Relaxed structures: Fm-3m Ag(111) on Pm-3m Pd3Sn(111)

4 cells of Ag(111) on 1 of Pd3Sn(111), with [1-10] along [10-1]; the film is strained by −2.2% and −2.2% in the plane and +1.9% along its normal. The learned potential PET-MAD placed the film on the substrate, for up to three pairs of terminations. DFT then relaxed up to 6 Å on each side of the interface, with the rest of the substrate held and the rest of the film rigid, and the same atoms of each slab alone.

The interface (Ag20Pd15Sn5), relaxed in r2SCAN+rVV10:
40
Lattice="5.647 0 0 -2.8235 4.8905 0 0 0 34.56" pbc="T T F"
Sn -0.003 3.262 6.693
Pd 1.412 0.815 6.783
Pd 4.245 0.813 6.79
Pd 2.825 3.265 6.783
Pd 1.4 2.45 9.033
Pd -1.41 2.452 9.038
Sn -2.82 4.889 9.015
Pd -0.001 4.886 9.038
Pd 0 1.63 11.32
Sn 2.824 1.63 11.32
Pd -1.412 4.075 11.32
Pd 1.412 4.075 11.32
Pd 1.422 0.815 13.609
Pd 4.228 0.818 13.608
Sn 0.003 3.257 13.639
Pd 2.829 3.25 13.609
Sn 2.824 4.888 15.81
Pd 2.821 0.005 15.946
Pd 1.42 2.441 15.936
Pd 4.229 2.44 15.946
Ag -0.001 1.639 18.292
Ag 2.821 1.628 18.282
Ag -1.402 4.066 18.291
Ag 1.4 4.066 18.294
Ag 1.405 0.812 20.673
Ag 4.232 0.813 20.678
Ag -0.005 3.259 20.699
Ag 2.819 3.261 20.674
Ag 2.804 0.004 23.067
Ag 5.627 0.004 23.067
Ag 1.392 2.449 23.067
Ag 4.216 2.449 23.067
Ag -0.018 1.629 25.46
Ag 2.805 1.629 25.46
Ag -1.43 4.074 25.46
Ag 1.393 4.074 25.46
Ag 1.393 0.817 27.866
Ag 4.217 0.817 27.866
Ag -0.018 3.262 27.866
Ag 2.805 3.262 27.866

The strained slab of Fm-3m Ag(111) alone (Ag20), relaxed in r2SCAN+rVV10:
20
Lattice="5.647 0 0 -2.8235 4.8905 0 0 0 23.04" pbc="T T F"
Ag 0.004 1.619 6.718
Ag 2.827 1.619 6.718
Ag -1.412 4.065 6.718
Ag 1.412 4.064 6.721
Ag 1.412 0.799 9.133
Ag 4.235 0.798 9.134
Ag -0.002 3.243 9.134
Ag 2.822 3.244 9.134
Ag 1.409 2.435 11.523
Ag 4.232 2.435 11.523
Ag -0.003 4.881 11.523
Ag 2.821 4.881 11.523
Ag -0.002 1.615 13.915
Ag 2.822 1.615 13.915
Ag -1.414 4.061 13.915
Ag 1.41 4.061 13.915
Ag 1.41 0.803 16.322
Ag 4.234 0.803 16.322
Ag -0.002 3.248 16.322
Ag 2.822 3.248 16.322
